Relaxed structures: I4/mmm Ba2ZrS4(001) on Ama2 Sr2SnS4(010)

6 cells of Ba2ZrS4(001) on 2 of Sr2SnS4(010), with [010] along [100]; the film is strained by +0.8% and −2.2% in the plane and +0.6% along its normal. The learned potential PET-MAD placed the film on the substrate, for up to three pairs of terminations. DFT then relaxed up to 6 Å on each side of the interface, with the rest of the substrate held and the rest of the film rigid, and the same atoms of each slab alone.

The interface (36 Ba, 136 S, 16 Sn, 32 Sr and 18 Zr atoms), relaxed in r2SCAN+rVV10:
238
Lattice="0 9.9942 0 -14.5495 0 0 0 0 57.6" pbc="T T F"
Sr -14.341 0.11 7.251
Sr -7.066 0.11 7.251
S -13.382 7.399 7.297
S -6.107 7.399 7.297
S -8.675 2.491 7.368
S -1.4 2.491 7.368
Sr -10.853 7.238 8.778
Sr -3.578 7.238 8.778
Sn -10.448 2.502 8.944
Sn -3.173 2.502 8.944
S -12.098 0.713 8.966
S -4.823 0.713 8.966
S -11.845 4.449 9.003
S -4.57 4.449 9.003
S -8.687 9.205 9.411
S -1.412 9.205 9.411
Sn -14.442 7.332 9.47
Sn -7.167 7.332 9.47
S -8.58 5.468 9.712
S -1.305 5.468 9.712
Sr -14.196 2.994 9.888
Sr -6.921 2.994 9.888
S -9.455 2.353 11.152
S -2.18 2.353 11.152
S -12.706 7.452 11.152
S -5.431 7.452 11.152
Sr -10.973 9.965 11.812
Sr -3.698 9.965 11.812
Sr -10.769 4.912 11.896
Sr -3.494 4.912 11.896
S -12.645 2.499 12.464
S -5.37 2.499 12.464
S -9.568 7.496 12.552
S -2.293 7.496 12.552
Sr -14.265 7.496 13.796
Sr -6.99 7.496 13.796
Sn -14.353 2.499 14.136
Sn -7.079 2.499 14.136
S -8.476 0.548 14.166
S -1.201 0.548 14.166
S -8.476 4.449 14.166
S -1.201 4.449 14.166
S -12.113 5.546 14.659
S -4.838 5.546 14.659
Sn -10.716 7.496 14.689
Sn -3.441 7.496 14.689
S -12.113 9.446 14.659
S -4.838 9.446 14.659
Sr -10.628 2.499 15.029
Sr -3.353 2.499 15.029
S -13.205 2.499 16.274
S -5.931 2.499 16.274
S -9.008 7.496 16.361
S -1.733 7.496 16.361
Sr -7.279 0 16.994
Sr -0.005 0 16.994
Sr -7.279 4.997 16.994
Sr -0.005 4.997 16.994
S -9.008 2.499 17.628
S -1.733 2.499 17.628
S -13.205 7.496 17.715
S -5.931 7.496 17.715
Sr -10.628 7.496 18.96
Sr -3.353 7.496 18.96
S -12.113 0.548 19.33
S -4.838 0.548 19.33
Sn -10.716 2.499 19.299
Sn -3.441 2.499 19.299
S -12.113 4.449 19.33
S -4.838 4.449 19.33
S -8.476 5.546 19.823
S -1.201 5.546 19.823
S -8.476 9.446 19.823
S -1.201 9.446 19.823
Sn -14.353 7.496 19.853
Sn -7.079 7.496 19.853
Sr -14.265 2.499 20.192
Sr -6.99 2.499 20.192
S -9.568 2.499 21.437
S -2.293 2.499 21.437
S -12.645 7.496 21.524
S -5.37 7.496 21.524
Sr -10.791 9.935 22.119
Sr -3.497 9.902 22.081
Sr -10.956 4.963 22.227
Sr -3.709 4.967 22.167
S -5.461 2.464 22.824
S -2.159 7.343 22.835
S -12.676 2.44 22.868
S -9.474 7.384 22.872
Sr -6.909 7.918 24.105
Sr -14.181 7.995 24.135
S -8.598 0.462 24.227
S -1.326 0.447 24.317
Sn -14.461 2.313 24.482
Sn -7.233 2.364 24.469
S -1.468 4.155 24.525
S -8.714 4.244 24.591
S -4.6 9.442 24.948
S -4.864 5.662 24.979
Sn -3.249 7.463 24.992
S -12.048 5.751 25.111
Sn -10.408 7.534 25.098
Sr -3.645 2.24 25.179
S -11.85 9.447 25.15
Sr -10.779 2.232 25.34
S -1.502 7.515 26.615
S -8.549 7.577 26.613
S -6.187 2.311 26.656
S -13.375 2.395 26.655
Sr -14.412 5.095 26.694
Sr -7.094 5.053 26.966
S -9.498 4.835 29.254
S -5.219 5.166 29.304
S -4.956 0.01 29.391
S -0.186 0.054 29.418
S -9.979 0.164 29.366
S -0.32 4.953 29.4
Ba -2.627 7.587 29.62
Ba -7.433 2.329 29.714
Ba -12.397 2.434 29.706
Ba -7.517 7.734 29.715
Ba -12.305 7.844 29.682
Ba -2.571 2.461 29.831
S -12.3 5.12 31.683
Zr -9.853 5.018 31.79
S -9.908 7.544 31.83
Zr -5.025 0.033 31.917
Zr -0.2 0.034 31.941
Zr -9.9 0.066 31.942
S -5.052 2.556 31.897
S -2.62 5.013 31.886
Zr -5.061 5.061 31.902
S -0.211 7.534 31.917
S -12.321 0.022 32.012
S -7.468 0.038 31.961
S -2.608 0.097 32.015
S -9.922 2.549 31.982
S -0.148 2.549 31.987
Zr -0.176 5.048 31.996
S -5.006 7.548 31.958
S -7.461 5.089 32.059
Ba -12.309 2.546 34.201
Ba -7.459 2.546 34.201
Ba -2.609 2.546 34.201
Ba -12.309 7.543 34.201
Ba -7.459 7.543 34.201
Ba -2.609 7.543 34.201
S -9.886 0.047 34.532
S -5.036 0.047 34.532
S -0.186 0.047 34.532
S -9.886 5.044 34.532
S -5.036 5.044 34.532
S -0.186 5.044 34.532
S -12.311 2.546 37.279
S -7.461 2.546 37.279
S -2.611 2.546 37.279
S -12.311 7.543 37.279
S -7.461 7.543 37.279
S -2.611 7.543 37.279
Ba -9.884 0.048 37.611
Ba -5.034 0.048 37.611
Ba -0.184 0.048 37.611
Ba -9.884 5.045 37.611
Ba -5.034 5.045 37.611
Ba -0.184 5.045 37.611
S -12.304 0.047 39.868
S -7.455 0.047 39.868
S -2.605 0.047 39.868
Zr -12.311 2.545 39.869
S -9.887 2.548 39.869
Zr -7.462 2.545 39.869
S -5.037 2.548 39.869
Zr -2.612 2.545 39.869
S -0.187 2.548 39.869
S -12.304 5.044 39.868
S -7.455 5.044 39.868
S -2.605 5.044 39.868
Zr -12.311 7.542 39.869
S -9.887 7.545 39.869
Zr -7.462 7.542 39.869
S -5.037 7.545 39.869
Zr -2.612 7.542 39.869
S -0.187 7.545 39.869
Ba -9.884 0.048 42.127
Ba -5.034 0.048 42.127
Ba -0.184 0.048 42.127
Ba -9.884 5.045 42.127
Ba -5.034 5.045 42.127
Ba -0.184 5.045 42.127
S -12.311 2.546 42.459
S -7.461 2.546 42.459
S -2.611 2.546 42.459
S -12.311 7.543 42.459
S -7.461 7.543 42.459
S -2.611 7.543 42.459
S -9.886 0.047 45.206
S -5.036 0.047 45.206
S -0.186 0.047 45.206
S -9.886 5.044 45.206
S -5.036 5.044 45.206
S -0.186 5.044 45.206
Ba -12.309 2.546 45.537
Ba -7.459 2.546 45.537
Ba -2.609 2.546 45.537
Ba -12.309 7.543 45.537
Ba -7.459 7.543 45.537
Ba -2.609 7.543 45.537
S -12.31 0.042 47.782
Zr -9.885 0.045 47.827
S -7.46 0.042 47.782
Zr -5.035 0.045 47.827
S -2.61 0.042 47.782
Zr -0.185 0.045 47.827
S -9.879 2.542 47.797
S -5.029 2.542 47.797
S -0.179 2.542 47.797
S -12.31 5.039 47.782
Zr -9.885 5.042 47.827
S -7.46 5.039 47.782
Zr -5.035 5.042 47.827
S -2.61 5.039 47.782
Zr -0.185 5.042 47.827
S -9.879 7.539 47.797
S -5.029 7.539 47.797
S -0.179 7.539 47.797
Ba -12.303 2.543 49.947
Ba -7.454 2.543 49.947
Ba -2.604 2.543 49.947
Ba -12.303 7.54 49.947
Ba -7.454 7.54 49.947
Ba -2.604 7.54 49.947
S -9.888 0.044 50.372
S -5.038 0.044 50.372
S -0.189 0.044 50.372
S -9.888 5.041 50.372
S -5.038 5.041 50.372
S -0.189 5.041 50.372

The strained slab of I4/mmm Ba2ZrS4(001) alone (36 Ba, 72 S and 18 Zr atoms), relaxed in r2SCAN+rVV10:
126
Lattice="0 9.9942 0 -14.5495 0 0 0 0 34.56" pbc="T T F"
S -9.886 0.046 6.762
S -5.036 0.046 6.762
S -0.186 0.046 6.762
S -9.886 5.043 6.762
S -5.036 5.043 6.762
S -0.186 5.043 6.762
Ba -12.309 2.546 7.177
Ba -7.459 2.546 7.177
Ba -2.609 2.546 7.177
Ba -12.309 7.543 7.177
Ba -7.459 7.543 7.177
Ba -2.609 7.543 7.177
Zr -9.886 0.046 9.312
Zr -5.037 0.046 9.312
Zr -0.187 0.046 9.312
S -9.883 2.545 9.348
S -5.034 2.545 9.348
S -0.184 2.545 9.348
Zr -9.886 5.043 9.312
Zr -5.037 5.043 9.312
Zr -0.187 5.043 9.312
S -9.883 7.542 9.348
S -5.034 7.542 9.348
S -0.184 7.542 9.348
S -12.312 0.048 9.364
S -7.462 0.048 9.364
S -2.612 0.048 9.364
S -12.312 5.045 9.364
S -7.462 5.045 9.364
S -2.612 5.045 9.364
Ba -12.309 2.547 11.612
Ba -7.46 2.547 11.612
Ba -2.61 2.547 11.612
Ba -12.309 7.544 11.612
Ba -7.46 7.544 11.612
Ba -2.61 7.544 11.612
S -9.886 0.048 11.944
S -5.037 0.048 11.944
S -0.187 0.048 11.944
S -9.886 5.045 11.944
S -5.037 5.045 11.944
S -0.187 5.045 11.944
S -12.311 2.547 14.691
S -7.462 2.547 14.691
S -2.612 2.547 14.691
S -12.311 7.544 14.691
S -7.462 7.544 14.691
S -2.612 7.544 14.691
Ba -9.885 0.049 15.022
Ba -5.035 0.049 15.022
Ba -0.185 0.049 15.022
Ba -9.885 5.046 15.022
Ba -5.035 5.046 15.022
Ba -0.185 5.046 15.022
S -12.305 0.048 17.28
S -7.455 0.048 17.28
S -2.605 0.048 17.28
Zr -12.312 2.547 17.281
S -9.887 2.549 17.281
Zr -7.462 2.547 17.281
S -5.038 2.549 17.281
Zr -2.612 2.547 17.281
S -0.188 2.549 17.281
S -12.305 5.045 17.28
S -7.455 5.045 17.28
S -2.605 5.045 17.28
Zr -12.312 7.544 17.281
S -9.887 7.546 17.281
Zr -7.462 7.544 17.281
S -5.038 7.546 17.281
Zr -2.612 7.544 17.281
S -0.188 7.546 17.281
Ba -9.885 0.049 19.539
Ba -5.035 0.049 19.539
Ba -0.185 0.049 19.539
Ba -9.885 5.046 19.539
Ba -5.035 5.046 19.539
Ba -0.185 5.046 19.539
S -12.311 2.547 19.871
S -7.462 2.547 19.871
S -2.612 2.547 19.871
S -12.311 7.544 19.871
S -7.462 7.544 19.871
S -2.612 7.544 19.871
S -9.886 0.048 22.617
S -5.037 0.048 22.617
S -0.187 0.048 22.617
S -9.886 5.045 22.617
S -5.037 5.045 22.617
S -0.187 5.045 22.617
Ba -12.309 2.547 22.949
Ba -7.46 2.547 22.949
Ba -2.61 2.547 22.949
Ba -12.309 7.545 22.949
Ba -7.46 7.545 22.949
Ba -2.61 7.545 22.949
S -12.311 0.043 25.193
Zr -9.885 0.046 25.238
S -7.461 0.043 25.193
Zr -5.035 0.046 25.238
S -2.611 0.043 25.193
Zr -0.185 0.046 25.238
S -9.879 2.543 25.209
S -5.029 2.543 25.209
S -0.18 2.543 25.209
S -12.311 5.04 25.193
Zr -9.885 5.043 25.238
S -7.461 5.04 25.193
Zr -5.035 5.043 25.238
S -2.611 5.04 25.193
Zr -0.185 5.043 25.238
S -9.879 7.54 25.209
S -5.029 7.54 25.209
S -0.18 7.54 25.209
Ba -12.304 2.544 27.359
Ba -7.454 2.544 27.359
Ba -2.604 2.544 27.359
Ba -12.304 7.541 27.359
Ba -7.454 7.541 27.359
Ba -2.604 7.541 27.359
S -9.889 0.045 27.784
S -5.039 0.045 27.784
S -0.189 0.045 27.784
S -9.889 5.042 27.784
S -5.039 5.042 27.784
S -0.189 5.042 27.784
